Relaxed surfaces of BaSrTi2O6 (I4mm)

Miller indices refer to the conventional cell with roughly a = 5.6 Å, c = 8.2 Å. A slab's termination, or an adsorbate's site, needn't be the most stable one. Unless it was free, the lattice is the bulk crystal's, which may come from another functional.

A (110) slab (2 Ba, 12 O, 2 Sr and 4 Ti atoms), relaxed in r2SCAN with the first 10 atoms held:
20
Lattice="5.623 0 0 -0.0972 5.6222 0 0 0 21.7213" pbc="T T F"
Ti 2.782 0.029 8.611
O 1.465 1.323 8.611
O 4.259 1.341 8.602
Ti 5.545 2.84 8.611
O 4.228 4.134 8.611
O 1.398 4.152 8.62
O 0.023 2.753 10.582
Sr 2.743 2.831 10.582
Ba -0.085 5.61 10.582
O 2.774 5.551 10.582
O 0.012 2.716 6.703
Ba 2.77 2.81 6.674
O 2.802 5.563 6.698
Sr 5.605 0.025 6.941
Ti 2.824 0.087 12.439
Ti -0.044 2.888 12.438
O 1.493 1.291 12.494
O 4.205 4.048 12.482
O 1.371 4.086 12.531
O 4.241 1.269 12.553
